Relaxed point defects in MoRu3 (P-6m2)

Each is one defect in a periodic cell, named by the atoms that it adds and removes. Nearby atoms may have rearranged, and its site needn't be the most stable one. Unless it was free, the lattice is the bulk crystal's, which may come from another functional.

Sn in place of one Mo atom (Mo11Ru36Sn), relaxed in LDA:
48
Lattice="8.0958 4.6741 0 -8.0958 4.6741 0 2.6986 4.6741 8.6085" pbc="T T T"
Sn 0 0 0
Mo -4.011 2.316 0
Mo 4.011 2.316 0
Mo -1.34 2.379 0.004
Mo -5.365 4.645 0.004
Mo -2.699 4.674 0.011
Mo 0 4.716 0
Mo -1.391 6.998 0.004
Ru -1.355 3.891 2.194
Ru 1.351 3.89 2.189
Ru 4.051 3.899 2.189
Ru -5.404 6.234 2.208
Ru -2.692 6.23 2.194
Ru 0.005 6.237 2.208
Ru 2.693 6.233 2.189
Ru 5.399 6.225 2.208
Ru 4.047 8.576 2.194
Ru 8.093 6.254 2.26
Ru -1.367 8.555 2.26
Ru 1.37 8.561 2.26
Ru 1.344 2.34 4.304
Ru -2.699 4.674 4.304
Ru -0.006 4.679 4.293
Ru 2.699 4.674 4.276
Ru -4.049 7.004 4.293
Ru -1.349 7.004 4.315
Ru 1.354 7.014 4.304
Ru 4.055 7.014 4.293
Ru 6.74 7.014 4.315
Ru -2.699 9.342 4.304
Ru 0 9.348 4.333
Ru 2.705 9.353 4.315
Ru 1.328 3.887 6.348
Ru 2.702 6.254 6.348
Ru -4.03 8.555 6.348
Ru -2.705 6.23 6.415
Ru 0.007 6.234 6.4
Ru 5.395 6.225 6.4
Ru -1.353 8.574 6.42
Ru 1.347 8.564 6.42
Ru 4.053 8.565 6.415
Ru 6.748 8.576 6.415
Ru 0.005 10.907 6.42
Ru 2.694 10.911 6.4
Mo 4.038 7.053 8.604
Mo 5.397 9.348 8.598
Mo 8.064 9.319 8.604
Mo 4.089 11.672 8.604

Sn in place of one Ru atom (Mo12Ru35Sn), relaxed in LDA:
48
Lattice="8.0958 4.6741 0 -8.0958 4.6741 0 2.6986 4.6741 8.6085" pbc="T T T"
Mo -1.335 2.345 0
Mo 4.041 2.34 0.007
Mo -5.397 4.658 0
Mo 0.006 4.679 0.007
Mo 2.699 4.674 0
Mo -1.363 7.019 0
Mo 4.049 7.004 0.007
Mo 0 9.348 0.011
Ru 0.002 1.595 2.122
Ru 1.38 8.55 2.122
Ru -1.382 8.552 2.122
Ru -1.353 3.905 2.196
Ru 1.352 3.903 2.195
Ru 4.04 3.893 2.195
Ru -5.395 6.232 2.201
Ru -2.705 6.223 2.196
Ru -0.001 6.231 2.201
Ru 2.704 6.226 2.195
Ru 5.396 6.234 2.201
Ru 4.059 8.568 2.196
Ru 1.381 2.381 4.304
Ru 0 4.671 4.304
Ru 2.699 4.674 4.297
Ru 5.343 4.679 4.304
Ru -4.045 7.013 4.304
Ru -1.372 6.962 4.304
Ru 1.372 6.962 4.304
Ru 4.045 7.013 4.304
Ru 6.715 7.055 4.304
Sn 0 9.348 4.304
Ru 5.397 9.348 4.312
Ru 2.753 9.354 4.304
Ru 1.353 3.905 6.413
Ru -2.704 6.226 6.413
Ru 0.001 6.231 6.407
Ru 2.705 6.223 6.413
Ru 5.395 6.232 6.407
Ru -4.059 8.568 6.413
Ru 4.056 8.567 6.413
Ru 6.744 8.577 6.413
Ru 2.699 10.908 6.407
Ru -1.38 8.55 6.486
Ru 1.382 8.552 6.486
Ru -0.002 10.943 6.486
Mo 4.055 7.014 8.601
Mo 0 9.348 8.597
Mo 8.09 9.353 8.601
Mo 4.046 11.678 8.601
